Relaxed structures from a DFT study of an adatom of Ti on the S face on free-standing monolayer MoSSe (Janus 2H)

They can include metastable forms and reference structures, such as a clean host or a free molecule. Learned potentials proposed many of the starting structures, and made any amorphous part.

A slab (Mo36S36Se36Ti, charge +2, net moment 2 μB), relaxed in HSE06:
109
Lattice="19.289 0 0 -9.6445 16.7047 0 0 0 19" pbc="T T F"
Se 0.005 1.849 7.137
Se 16.07 1.849 7.137
Se 3.217 1.853 7.121
Se 6.43 1.856 7.108
Se 9.644 1.856 7.108
Se 12.857 1.852 7.121
Se -1.608 4.632 7.115
Se 1.61 4.637 7.111
Se 4.825 4.638 7.109
Se 8.037 4.638 7.108
Se 11.249 4.638 7.108
Se 14.464 4.636 7.111
Se -3.217 7.422 7.106
Se 0.002 7.422 7.106
Se 3.218 7.423 7.111
Se 6.433 7.423 7.121
Se 9.641 7.423 7.121
Se 12.856 7.422 7.111
Se -4.828 10.211 7.114
Se -1.607 10.21 7.106
Se 1.613 10.212 7.115
Se 4.829 10.206 7.137
Se 8.037 10.205 7.147
Se 11.244 10.206 7.136
Se -6.432 12.999 7.136
Se -3.216 12.996 7.111
Se 0.001 12.996 7.111
Se 3.218 12.999 7.137
Se -8.035 15.777 7.147
Se -4.823 15.779 7.121
Se -1.607 15.78 7.108
Se 1.609 15.779 7.121
Se 4.82 15.777 7.148
Se 6.423 12.988 7.172
Se 9.652 12.987 7.173
Se 8.037 15.784 7.173
Mo 0.022 0.009 8.844
Mo 3.224 0.005 8.819
Mo 6.433 0.003 8.797
Mo 9.641 0.003 8.797
Mo 12.85 0.005 8.82
Mo 16.053 0.009 8.844
Mo -1.607 2.784 8.813
Mo 1.615 2.789 8.807
Mo 4.827 2.785 8.797
Mo 8.037 2.783 8.792
Mo 11.247 2.785 8.797
Mo 14.46 2.79 8.807
Mo 0.001 5.567 8.794
Mo 3.217 5.566 8.794
Mo 6.431 5.562 8.797
Mo 9.643 5.562 8.797
Mo 12.856 5.566 8.794
Mo 16.072 5.567 8.793
Mo 4.82 8.342 8.808
Mo 8.037 8.34 8.819
Mo 11.253 8.342 8.807
Mo -1.608 8.352 8.789
Mo 1.608 8.35 8.794
Mo 14.466 8.35 8.793
Mo -6.429 11.135 8.812
Mo -3.214 11.138 8.793
Mo -0.001 11.138 8.794
Mo 3.214 11.136 8.813
Mo 6.432 11.111 8.844
Mo 9.642 11.111 8.844
Mo -8.017 13.933 8.844
Mo -4.813 13.923 8.807
Mo -1.607 13.923 8.794
Mo 1.599 13.923 8.807
Mo 4.803 13.934 8.844
Mo 8.038 13.919 8.838
S 0.014 1.885 10.334
S 3.229 1.87 10.324
S 6.435 1.859 10.313
S 9.639 1.859 10.313
S 12.845 1.87 10.324
S 16.061 1.885 10.334
S -1.608 4.65 10.315
S 1.611 4.65 10.315
S 4.824 4.638 10.313
S 8.037 4.633 10.313
S 11.25 4.638 10.312
S 14.462 4.65 10.315
S -3.213 7.424 10.307
S -0.002 7.425 10.307
S 3.207 7.415 10.315
S 6.424 7.404 10.324
S 9.65 7.403 10.324
S 12.866 7.415 10.314
S -4.813 10.202 10.315
S -1.608 10.206 10.307
S 1.598 10.203 10.315
S 4.803 10.181 10.334
S 11.271 10.18 10.334
S -6.396 12.988 10.334
S -3.204 12.99 10.314
S -0.011 12.991 10.315
S 3.182 12.989 10.334
S -4.803 15.781 10.324
S -1.607 15.779 10.313
S 1.588 15.781 10.324
S 8.037 10.171 10.353
S 6.401 12.974 10.352
S 9.674 12.974 10.353
S -8.006 15.793 10.353
S 4.792 15.793 10.353
S 8.038 15.809 10.353
Ti 8.039 13.918 11.894

A slab (Mo36S36Se36Ti, charge +1, net moment 3 μB), relaxed in HSE06:
109
Lattice="19.289 0 0 -9.6445 16.7047 0 0 0 19" pbc="T T F"
Se 6.428 1.857 7.133
Se 9.644 1.857 7.119
Se 12.861 1.857 7.133
Se 4.823 4.638 7.133
Se 8.037 4.64 7.119
Se 11.252 4.64 7.119
Se 14.466 4.637 7.133
Se -3.215 7.421 7.123
Se 0 7.416 7.129
Se 3.215 7.421 7.123
Se 6.431 7.423 7.119
Se 9.644 7.424 7.119
Se 12.858 7.423 7.12
Se -4.825 10.209 7.123
Se -1.609 10.207 7.119
Se 1.608 10.207 7.119
Se 4.824 10.209 7.123
Se 8.039 10.209 7.133
Se 11.249 10.209 7.133
Se -3.222 12.996 7.129
Se 0 12.994 7.119
Se 3.221 12.996 7.129
Se -1.61 15.778 7.123
Se 1.609 15.778 7.123
Se 0 1.832 7.211
Se 3.218 1.858 7.157
Se 16.071 1.857 7.157
Se -1.608 4.628 7.152
Se 1.608 4.628 7.151
Se -6.441 12.998 7.152
Se 6.44 12.997 7.152
Se 9.644 12.989 7.157
Se -8.058 15.788 7.211
Se -4.833 15.783 7.151
Se 4.832 15.783 7.152
Se 8.057 15.788 7.211
Mo 6.439 0 8.817
Mo 9.644 0.001 8.804
Mo 12.849 0 8.817
Mo 4.833 2.79 8.829
Mo 8.041 2.787 8.806
Mo 11.247 2.787 8.806
Mo 14.456 2.79 8.829
Mo -3.221 5.576 8.817
Mo 0 5.571 8.828
Mo 3.22 5.576 8.817
Mo 6.434 5.57 8.806
Mo 9.644 5.568 8.801
Mo 12.854 5.57 8.806
Mo 8.037 8.346 8.806
Mo 11.252 8.347 8.806
Mo -1.609 8.353 8.805
Mo 1.608 8.353 8.805
Mo 4.823 8.351 8.804
Mo 14.465 8.351 8.804
Mo -6.426 11.128 8.818
Mo -3.214 11.135 8.805
Mo 0 11.136 8.801
Mo 3.214 11.134 8.805
Mo 6.425 11.127 8.817
Mo 9.644 11.124 8.829
Mo -4.82 13.919 8.828
Mo -1.606 13.921 8.805
Mo 1.605 13.92 8.805
Mo 4.819 13.919 8.828
Mo -0.001 0 8.926
Mo 3.243 0.027 8.858
Mo 16.045 0.026 8.859
Mo 1.645 2.795 8.858
Mo 17.644 2.795 8.859
Mo 8.046 13.882 8.858
Mo 11.242 13.883 8.859
S 6.45 1.86 10.332
S 9.644 1.857 10.321
S 12.839 1.86 10.332
S 8.042 4.643 10.321
S 11.247 4.643 10.321
S -1.622 4.672 10.348
S 1.622 4.672 10.348
S 4.836 4.655 10.332
S 14.453 4.655 10.332
S -3.218 7.435 10.325
S 0 7.437 10.328
S 3.218 7.435 10.325
S 6.431 7.423 10.321
S 9.644 7.418 10.321
S 12.858 7.423 10.322
S -4.815 10.2 10.325
S -1.605 10.209 10.319
S 1.605 10.209 10.319
S 4.815 10.199 10.325
S 8.03 10.188 10.332
S 11.258 10.189 10.332
S -6.41 12.964 10.348
S -3.204 12.986 10.328
S 0 12.99 10.319
S 3.203 12.985 10.328
S 6.409 12.963 10.348
S -4.788 15.773 10.348
S -1.597 15.774 10.325
S 1.596 15.774 10.325
S 4.786 15.773 10.348
S 0 1.927 10.392
S 3.253 1.878 10.371
S 16.035 1.878 10.371
S 9.644 12.948 10.371
S -7.976 15.741 10.393
S 7.975 15.741 10.391
Ti -0.001 -0.001 11.881

A slab (Mo36S36Se36Ti, charge +1, net moment 3 μB), relaxed in HSE06:
109
Lattice="19.289 0 0 -9.6445 16.7047 0 0 0 19" pbc="T T F"
Se 3.21 1.848 7.327
Se 12.865 1.848 7.328
Se 6.428 1.851 7.287
Se 9.647 1.851 7.287
Se 1.598 4.639 7.327
Se 4.818 4.637 7.285
Se 8.037 4.638 7.27
Se 11.257 4.637 7.285
Se 14.476 4.639 7.328
Se -3.21 7.409 7.317
Se -0.005 7.409 7.317
Se 3.21 7.425 7.287
Se 6.428 7.425 7.27
Se 9.646 7.425 7.27
Se 12.864 7.425 7.287
Se -4.821 10.209 7.295
Se -1.607 10.203 7.301
Se 1.606 10.209 7.295
Se 4.819 10.212 7.287
Se 8.037 10.214 7.285
Se 11.255 10.212 7.287
Se -6.441 13.004 7.317
Se -3.219 12.995 7.301
Se 0.005 12.995 7.301
Se 3.226 13.004 7.318
Se 6.426 13.001 7.327
Se 9.649 13 7.327
Se -4.838 15.78 7.317
Se -1.607 15.775 7.295
Se 1.624 15.78 7.318
Se -1.608 4.601 7.396
Se -8.071 15.796 7.397
Se 4.857 15.796 7.397
Se -0.018 1.845 7.451
Se 16.093 1.845 7.451
Se 8.037 15.798 7.451
Mo 3.229 0.003 9.031
Mo 6.434 0.001 8.981
Mo 9.641 0.001 8.981
Mo 12.846 0.003 9.031
Mo 1.657 2.812 9.034
Mo 4.838 2.789 8.982
Mo 8.037 2.786 8.963
Mo 11.236 2.789 8.982
Mo 14.418 2.812 9.035
Mo 0.009 5.579 9.031
Mo 3.227 5.579 8.982
Mo 6.434 5.57 8.956
Mo 9.64 5.57 8.956
Mo 12.847 5.579 8.982
Mo 16.065 5.579 9.031
Mo 8.037 8.348 8.956
Mo -4.825 8.355 8.981
Mo -1.608 8.355 8.994
Mo 1.61 8.355 8.981
Mo 4.824 8.351 8.963
Mo 11.25 8.351 8.963
Mo -6.429 11.132 8.981
Mo -3.215 11.136 8.981
Mo 0 11.136 8.981
Mo 3.214 11.132 8.981
Mo 6.426 11.12 8.982
Mo 9.648 11.12 8.982
Mo -4.82 13.919 8.995
Mo -1.607 13.921 8.981
Mo 1.605 13.919 8.995
Mo 4.818 13.907 9.031
Mo 8.037 13.864 9.034
Mo 11.257 13.907 9.031
Mo -1.607 2.792 9.139
Mo -9.638 16.701 9.14
Mo 6.424 16.701 9.14
S 3.276 1.872 10.533
S 6.447 1.862 10.491
S 9.627 1.862 10.491
S 12.798 1.872 10.533
S 8.037 4.646 10.473
S 1.652 4.685 10.532
S 4.845 4.653 10.488
S 11.229 4.653 10.488
S 14.422 4.685 10.533
S 3.229 7.436 10.491
S 6.435 7.421 10.473
S 9.639 7.421 10.473
S 12.845 7.436 10.491
S -3.225 7.452 10.518
S 0.009 7.452 10.518
S -4.822 10.208 10.497
S -1.607 10.216 10.501
S 1.608 10.208 10.497
S 4.819 10.19 10.491
S 8.037 10.182 10.488
S 11.255 10.19 10.491
S 6.413 12.931 10.533
S 9.661 12.931 10.533
S -6.41 12.97 10.518
S -3.208 12.989 10.501
S -0.006 12.989 10.501
S 3.196 12.97 10.518
S -4.793 15.771 10.518
S -1.607 15.777 10.497
S 1.579 15.771 10.518
S -1.608 4.705 10.575
S -7.981 15.744 10.575
S 4.767 15.745 10.576
S 0.148 1.942 10.672
S 15.928 1.941 10.672
S 8.037 15.606 10.673
Ti 17.683 0.928 11.73

A slab (Mo36S36Se36Ti, charge +1, net moment 1 μB), relaxed in HSE06:
109
Lattice="19.289 0 0 -9.6445 16.7047 0 0 0 19" pbc="T T F"
Se 9.644 1.854 7.142
Se 4.822 4.635 7.148
Se 8.036 4.632 7.138
Se 11.253 4.632 7.138
Se 14.468 4.635 7.146
Se -3.217 7.431 7.134
Se 0 7.433 7.137
Se 3.218 7.431 7.135
Se 6.429 7.416 7.136
Se 9.644 7.413 7.136
Se 12.86 7.416 7.135
Se -4.823 10.207 7.137
Se -1.609 10.217 7.134
Se 1.609 10.217 7.134
Se 4.823 10.207 7.138
Se 8.036 10.193 7.146
Se 11.254 10.193 7.146
Se -3.224 13 7.149
Se 0 13 7.139
Se 3.224 13 7.149
Se -1.613 15.78 7.146
Se 1.612 15.78 7.145
Se 0 1.919 7.162
Se 3.208 1.854 7.174
Se 6.422 1.854 7.155
Se 12.867 1.854 7.154
Se 16.082 1.853 7.174
Se -1.614 4.656 7.158
Se 1.615 4.656 7.158
Se -6.434 12.983 7.154
Se 6.435 12.983 7.154
Se 9.645 12.959 7.169
Se -8.065 15.762 7.222
Se -4.842 15.784 7.169
Se 4.842 15.783 7.169
Se 8.067 15.761 7.221
Mo 6.431 -0.002 8.839
Mo 9.645 0 8.827
Mo 4.822 2.79 8.846
Mo 8.038 2.782 8.828
Mo 11.251 2.782 8.828
Mo 14.467 2.79 8.846
Mo -3.223 5.587 8.829
Mo 0 5.59 8.833
Mo 3.224 5.587 8.83
Mo 6.432 5.564 8.824
Mo 9.645 5.56 8.821
Mo 12.858 5.564 8.823
Mo 8.035 8.336 8.822
Mo 11.254 8.335 8.822
Mo -4.822 8.351 8.819
Mo -1.608 8.361 8.818
Mo 1.609 8.362 8.818
Mo 4.823 8.352 8.82
Mo -6.42 11.122 8.832
Mo -3.216 11.135 8.822
Mo 0 11.142 8.818
Mo 3.216 11.136 8.822
Mo 6.421 11.123 8.832
Mo 9.645 11.099 8.843
Mo -4.83 13.917 8.843
Mo -1.607 13.923 8.826
Mo 1.607 13.923 8.826
Mo 4.83 13.918 8.843
Mo 3.214 16.703 8.838
Mo 3.225 0.015 8.871
Mo 16.065 0.014 8.871
Mo 0 0.13 8.869
Mo -1.622 2.821 8.863
Mo 1.623 2.821 8.863
Mo 8.042 13.83 8.866
Mo 11.248 13.83 8.866
S 9.645 1.855 10.344
S 8.04 4.638 10.34
S 11.25 4.638 10.34
S 4.83 4.655 10.349
S 14.46 4.655 10.348
S -3.217 7.442 10.339
S 0 7.448 10.34
S 3.218 7.442 10.34
S 6.428 7.418 10.338
S 9.645 7.411 10.337
S 12.862 7.417 10.337
S -4.813 10.197 10.342
S -1.606 10.214 10.335
S 1.606 10.214 10.336
S 4.814 10.198 10.342
S 8.025 10.175 10.346
S 11.265 10.175 10.345
S -3.21 12.988 10.344
S 0 12.992 10.339
S 3.21 12.988 10.344
S -1.602 15.774 10.347
S 1.602 15.775 10.346
S 3.229 1.876 10.375
S 6.439 1.858 10.351
S 12.85 1.858 10.35
S 16.059 1.875 10.374
S 0 1.976 10.411
S -1.622 4.694 10.355
S 1.622 4.694 10.355
S 9.645 12.916 10.38
S -6.408 12.952 10.371
S 6.408 12.953 10.371
S -8.034 15.744 10.365
S 8.035 15.744 10.365
S -4.807 15.773 10.363
S 4.806 15.773 10.363
Ti 0 0.045 11.866

A slab (Mo36S36Se36Ti, charge +1, net moment 1 μB), relaxed in HSE06:
109
Lattice="19.289 0 0 -9.6445 16.7047 0 0 0 19" pbc="T T F"
Se 6.429 1.857 7.143
Se 9.644 1.857 7.13
Se 12.859 1.857 7.143
Se 4.823 4.639 7.143
Se 8.037 4.64 7.129
Se 11.251 4.64 7.129
Se 14.465 4.639 7.143
Se -3.216 7.424 7.132
Se 0 7.419 7.139
Se 3.215 7.424 7.133
Se 6.43 7.423 7.13
Se 9.644 7.423 7.129
Se 12.858 7.423 7.13
Se -4.823 10.208 7.132
Se -1.609 10.208 7.129
Se 1.607 10.208 7.129
Se 4.822 10.207 7.132
Se 8.038 10.207 7.143
Se 11.25 10.207 7.143
Se -3.22 12.995 7.139
Se -0.001 12.993 7.129
Se 3.219 12.995 7.139
Se -1.608 15.777 7.133
Se 1.607 15.777 7.133
Se 0 1.849 7.211
Se 3.22 1.86 7.166
Se 16.069 1.859 7.166
Se -1.61 4.633 7.161
Se 1.61 4.634 7.16
Se -6.438 12.994 7.16
Se 6.436 12.993 7.16
Se 9.644 12.984 7.166
Se -8.046 15.781 7.211
Se -4.828 15.782 7.16
Se 4.827 15.782 7.161
Se 8.044 15.779 7.211
Mo 6.442 -0.001 8.827
Mo 9.644 0.001 8.815
Mo 12.846 -0.001 8.828
Mo 4.834 2.791 8.839
Mo 8.042 2.787 8.816
Mo 11.246 2.787 8.816
Mo 14.455 2.79 8.839
Mo -3.221 5.58 8.827
Mo 0 5.574 8.837
Mo 3.22 5.58 8.828
Mo 6.435 5.571 8.816
Mo 9.644 5.568 8.812
Mo 12.853 5.571 8.816
Mo 8.037 8.345 8.816
Mo 11.251 8.345 8.816
Mo -1.609 8.355 8.816
Mo 1.608 8.355 8.816
Mo 4.823 8.351 8.815
Mo 14.465 8.351 8.814
Mo -6.423 11.125 8.827
Mo -3.214 11.134 8.816
Mo -0.001 11.136 8.812
Mo 3.212 11.133 8.816
Mo 6.421 11.125 8.827
Mo 9.644 11.122 8.839
Mo -4.818 13.917 8.837
Mo -1.605 13.92 8.816
Mo 1.604 13.92 8.816
Mo 4.817 13.917 8.837
Mo -0.003 0.003 8.905
Mo 3.252 0.03 8.867
Mo 16.036 0.028 8.867
Mo 1.652 2.803 8.867
Mo 17.638 2.802 8.867
Mo 8.042 13.871 8.867
Mo 11.244 13.871 8.866
S 6.451 1.859 10.341
S 9.644 1.857 10.331
S 12.837 1.859 10.341
S 8.042 4.643 10.331
S 11.246 4.643 10.331
S 4.836 4.657 10.341
S 14.452 4.657 10.341
S -3.219 7.437 10.336
S -0.001 7.439 10.338
S 3.218 7.437 10.336
S 6.43 7.423 10.331
S 9.644 7.417 10.331
S 12.858 7.423 10.331
S -4.814 10.199 10.336
S -1.606 10.21 10.33
S 1.604 10.21 10.33
S 4.812 10.198 10.336
S 8.028 10.186 10.341
S 11.26 10.187 10.341
S -3.203 12.985 10.338
S -0.001 12.989 10.33
S 3.201 12.985 10.338
S -1.595 15.773 10.336
S 1.594 15.773 10.336
S 0 1.917 10.384
S 3.256 1.88 10.378
S 16.033 1.879 10.378
S -1.623 4.676 10.357
S 1.623 4.676 10.357
S 9.643 12.944 10.378
S -6.408 12.961 10.357
S 6.406 12.96 10.357
S -7.985 15.746 10.384
S 7.984 15.745 10.383
S -4.785 15.772 10.357
S 4.783 15.772 10.357
Ti -0.001 -0.001 11.871

A slab (Mo36S36Se36Ti), relaxed in HSE06:
109
Lattice="19.289 0 0 -9.6445 16.7047 0 0 0 19" pbc="T T F"
Se 16.039 1.847 7.188
Se 6.405 1.859 7.25
Se 9.634 1.857 7.221
Se 12.853 1.863 7.22
Se 8.023 4.637 7.229
Se 11.245 4.638 7.212
Se 14.466 4.636 7.215
Se -1.578 4.687 7.208
Se -3.212 7.435 7.212
Se 0.011 7.414 7.245
Se 3.206 7.401 7.249
Se 6.421 7.413 7.229
Se 9.638 7.42 7.212
Se 12.858 7.423 7.207
Se -4.819 10.21 7.208
Se -1.602 10.209 7.214
Se 1.609 10.201 7.226
Se 4.818 10.198 7.221
Se 8.032 10.202 7.212
Se 11.251 10.208 7.207
Se -6.419 12.99 7.212
Se -3.211 12.997 7.214
Se 0.001 12.993 7.215
Se 3.214 12.988 7.215
Se 6.433 12.983 7.22
Se 9.641 12.994 7.215
Se -7.981 15.778 7.208
Se -4.825 15.791 7.245
Se -1.613 15.782 7.226
Se 1.603 15.778 7.215
Se 4.817 15.773 7.217
Se 8.012 15.751 7.188
Se 4.803 4.629 7.267
Se 0.041 1.879 7.369
Se 3.138 1.889 7.379
Se 1.598 4.557 7.379
Mo 9.646 0 8.903
Mo 12.855 0.001 8.898
Mo 8.038 2.783 8.914
Mo 11.244 2.785 8.901
Mo 14.456 2.788 8.906
Mo 17.595 2.803 8.857
Mo -3.221 5.579 8.89
Mo 6.431 5.568 8.924
Mo 9.643 5.568 8.899
Mo 12.854 5.569 8.892
Mo -4.824 8.356 8.891
Mo -1.609 8.363 8.904
Mo 1.607 8.361 8.924
Mo 4.822 8.354 8.914
Mo 8.036 8.351 8.899
Mo 11.249 8.351 8.889
Mo -6.427 11.133 8.891
Mo -3.212 11.138 8.894
Mo 0.001 11.141 8.901
Mo 3.216 11.137 8.903
Mo 6.427 11.129 8.901
Mo 9.642 11.131 8.892
Mo -8.03 13.91 8.89
Mo -4.814 13.914 8.904
Mo -1.603 13.919 8.901
Mo 1.609 13.921 8.897
Mo 4.821 13.916 8.898
Mo 8.035 13.909 8.906
Mo 9.618 16.62 8.857
Mo -3.207 16.699 8.924
Mo 6.424 16.701 8.89
Mo 4.842 2.787 8.967
Mo -0.014 5.596 8.962
Mo 3.228 5.583 8.967
Mo -6.413 16.679 8.962
Mo 1.566 2.76 9.184
S 9.648 1.854 10.422
S 12.845 1.857 10.414
S -1.634 4.628 10.419
S 8.048 4.642 10.427
S 11.25 4.643 10.414
S 14.459 4.655 10.406
S -3.222 7.43 10.412
S 6.437 7.433 10.427
S 9.647 7.426 10.411
S 12.856 7.427 10.404
S -0.014 7.465 10.449
S -4.822 10.208 10.407
S -1.611 10.219 10.416
S 1.607 10.224 10.426
S 4.822 10.212 10.422
S 8.039 10.205 10.414
S 11.253 10.204 10.404
S -6.428 12.983 10.412
S -3.207 12.984 10.416
S 0.004 12.995 10.416
S 3.214 12.994 10.416
S 6.423 12.98 10.414
S 9.654 12.978 10.406
S -4.793 15.744 10.449
S -8.061 15.759 10.42
S -1.594 15.768 10.426
S 1.609 15.775 10.416
S 4.818 15.774 10.407
S 3.317 1.796 10.503
S 6.463 1.845 10.452
S 16.061 1.84 10.462
S 4.847 4.654 10.474
S 1.607 4.759 10.503
S 3.222 7.458 10.452
S 8.017 15.773 10.462
Ti 18.457 1.375 10.893
S 0.827 2.333 11.812

A slab (Mo36S36Se36Ti, charge -1, net moment 1 μB), relaxed in r2SCAN+rVV10:
109
Lattice="19.4219 0 0 -9.7109 16.8198 0 0 0 19" pbc="T T F"
Se 12.953 1.864 7.433
Se -1.612 4.725 7.427
Se 11.323 4.674 7.448
Se 14.572 4.669 7.431
Se -3.24 7.501 7.428
Se 0.014 7.49 7.448
Se -1.622 10.291 7.44
Se -0.012 13.081 7.442
Se 1.595 15.876 7.432
Se 4.816 15.855 7.431
Se 6.454 1.872 7.509
Se 9.699 1.871 7.453
Se 16.209 1.854 7.453
Se 0.055 1.99 7.45
Se 1.649 4.681 7.501
Se 4.856 4.652 7.515
Se 8.085 4.671 7.479
Se 3.25 7.471 7.481
Se 6.479 7.471 7.49
Se 9.707 7.48 7.477
Se 12.939 7.483 7.45
Se -4.868 10.298 7.459
Se 1.623 10.277 7.45
Se 4.866 10.27 7.481
Se 8.109 10.286 7.514
Se 11.317 10.292 7.506
Se -3.26 13.096 7.479
Se 3.233 13.064 7.45
Se 6.482 13.053 7.502
Se 8.019 15.779 7.455
Se -1.642 15.888 7.462
Se 3.236 1.825 7.605
Se -6.509 13.12 7.572
Se 9.748 13.102 7.602
Se -4.909 15.898 7.575
Se -8.216 15.955 7.843
Mo 19.032 0.231 9.147
Mo 11.336 2.798 9.13
Mo 14.57 2.801 9.12
Mo -1.587 2.903 9.135
Mo -3.242 5.641 9.119
Mo 12.956 5.603 9.128
Mo -4.851 8.415 9.133
Mo -1.617 8.425 9.127
Mo -3.229 11.21 9.148
Mo -0.002 11.215 9.134
Mo -1.612 14.011 9.15
Mo 1.607 14.008 9.13
Mo 6.407 16.743 9.139
Mo -0.003 16.813 9.136
Mo 3.206 16.807 9.122
Mo 4.873 2.812 9.238
Mo 8.103 2.803 9.169
Mo 1.651 2.866 9.24
Mo -0.004 5.644 9.151
Mo 3.245 5.63 9.195
Mo 6.482 5.608 9.184
Mo 9.716 5.603 9.156
Mo 1.619 8.423 9.151
Mo 4.856 8.409 9.175
Mo 8.095 8.401 9.183
Mo 11.335 8.399 9.167
Mo -6.455 11.191 9.192
Mo 3.226 11.206 9.152
Mo 6.459 11.195 9.194
Mo 9.713 11.191 9.235
Mo -4.825 13.998 9.231
Mo 4.823 14.002 9.154
Mo 8.058 13.954 9.24
Mo -3.211 16.814 9.196
Mo 3.303 -0.001 9.362
Mo -8.057 13.953 9.359
S 12.957 1.863 10.641
S 16.194 1.866 10.617
S 14.577 4.668 10.639
S 6.519 1.869 10.722
S 9.735 1.86 10.665
S -1.643 4.745 10.666
S 4.87 4.702 10.727
S 8.113 4.67 10.692
S 11.348 4.662 10.657
S 1.611 4.755 10.72
S -3.235 7.492 10.651
S -0.01 7.507 10.668
S 3.229 7.504 10.698
S 6.475 7.475 10.703
S 9.723 7.458 10.69
S 12.968 7.459 10.662
S -4.823 10.25 10.682
S 8.074 10.25 10.725
S 11.352 10.238 10.719
S -1.61 10.277 10.661
S 1.604 10.287 10.671
S 4.828 10.271 10.699
S 6.402 13.047 10.722
S -3.186 13.052 10.702
S 0.006 13.075 10.662
S 3.206 13.075 10.67
S -1.578 15.872 10.684
S 1.606 15.876 10.654
S 4.784 15.87 10.67
S 3.265 1.919 10.793
S -0.028 2.059 10.804
S -6.382 12.975 10.774
S 9.683 13.028 10.791
S 7.927 15.815 10.804
S -4.721 15.857 10.776
S -7.607 15.596 11.205
Ti -9.5 16.708 11.573

A slab (Mo36S36Se36Ti, charge -1, net moment 1 μB), relaxed in r2SCAN+rVV10:
109
Lattice="19.4219 0 0 -9.7109 16.8198 0 0 0 19" pbc="T T F"
Se 4.85 4.668 7.344
Se 8.093 4.668 7.339
Se 11.334 4.668 7.347
Se 6.471 7.476 7.338
Se 9.714 7.476 7.339
Se 8.093 10.284 7.344
Se 0.009 1.875 7.42
Se 3.234 1.858 7.376
Se 6.472 1.862 7.352
Se 9.715 1.863 7.354
Se 12.956 1.86 7.384
Se -1.626 4.622 7.436
Se 1.606 4.668 7.378
Se 14.577 4.668 7.384
Se -3.233 7.462 7.37
Se -0.006 7.461 7.367
Se 3.231 7.474 7.35
Se 12.954 7.473 7.354
Se -4.853 10.279 7.358
Se -1.619 10.274 7.361
Se 1.616 10.28 7.356
Se 4.853 10.284 7.35
Se 11.333 10.283 7.352
Se -6.48 13.092 7.367
Se -3.239 13.083 7.361
Se 0.004 13.084 7.361
Se 3.245 13.094 7.367
Se 6.471 13.094 7.378
Se 9.718 13.089 7.376
Se -8.139 15.912 7.434
Se -4.868 15.885 7.367
Se -1.618 15.882 7.358
Se 1.631 15.887 7.37
Se 4.894 15.916 7.436
Se 8.091 15.873 7.419
Se 16.19 1.865 7.453
Mo 4.866 2.807 9.049
Mo 8.092 2.802 9.035
Mo 3.246 5.611 9.047
Mo 6.475 5.607 9.028
Mo 9.708 5.608 9.03
Mo 1.616 8.412 9.047
Mo 4.855 8.41 9.033
Mo 8.092 8.408 9.028
Mo 11.33 8.41 9.035
Mo -6.469 11.214 9.048
Mo -3.236 11.213 9.049
Mo -0.001 11.213 9.048
Mo 3.233 11.213 9.047
Mo 6.474 11.202 9.047
Mo 9.712 11.201 9.049
Mo -1.618 14.015 9.049
Mo -3.236 16.814 9.048
Mo 3.257 0.005 9.077
Mo 12.925 0.006 9.085
Mo 16.258 0.01 9.126
Mo 19.344 0.044 9.116
Mo 17.831 2.735 9.126
Mo 1.661 2.816 9.085
Mo 11.319 2.808 9.052
Mo 14.522 2.828 9.093
Mo 0.009 5.617 9.078
Mo 12.938 5.612 9.052
Mo 16.167 5.622 9.085
Mo -4.852 8.414 9.05
Mo -1.619 8.412 9.058
Mo -4.853 14.015 9.057
Mo 1.616 14.015 9.058
Mo 4.85 14.003 9.078
Mo 8.102 13.973 9.085
Mo 11.335 13.996 9.077
Mo -0.003 16.814 9.05
S 3.286 1.873 10.595
S 6.486 1.869 10.564
S 9.698 1.869 10.566
S 12.898 1.878 10.6
S -1.617 4.674 10.59
S 1.648 4.704 10.59
S 4.87 4.68 10.564
S 8.091 4.675 10.552
S 11.312 4.682 10.567
S 14.533 4.71 10.6
S -3.239 7.497 10.591
S 0.003 7.492 10.586
S 3.244 7.483 10.563
S 6.476 7.474 10.551
S 9.707 7.474 10.552
S 12.941 7.485 10.566
S -4.854 10.281 10.574
S -1.618 10.283 10.575
S 1.617 10.279 10.571
S 4.852 10.268 10.563
S 8.092 10.261 10.564
S 11.335 10.268 10.564
S 6.46 13.04 10.59
S 9.731 13.036 10.595
S -6.459 13.071 10.588
S -3.233 13.079 10.574
S -0.004 13.078 10.575
S 3.224 13.07 10.586
S -8.101 15.89 10.578
S -4.84 15.877 10.587
S -1.62 15.882 10.574
S 1.598 15.876 10.591
S 4.855 15.882 10.59
S 0.152 1.961 10.817
S 8.088 15.706 10.817
S 16.011 1.969 10.853
Ti 17.788 0.942 11.662
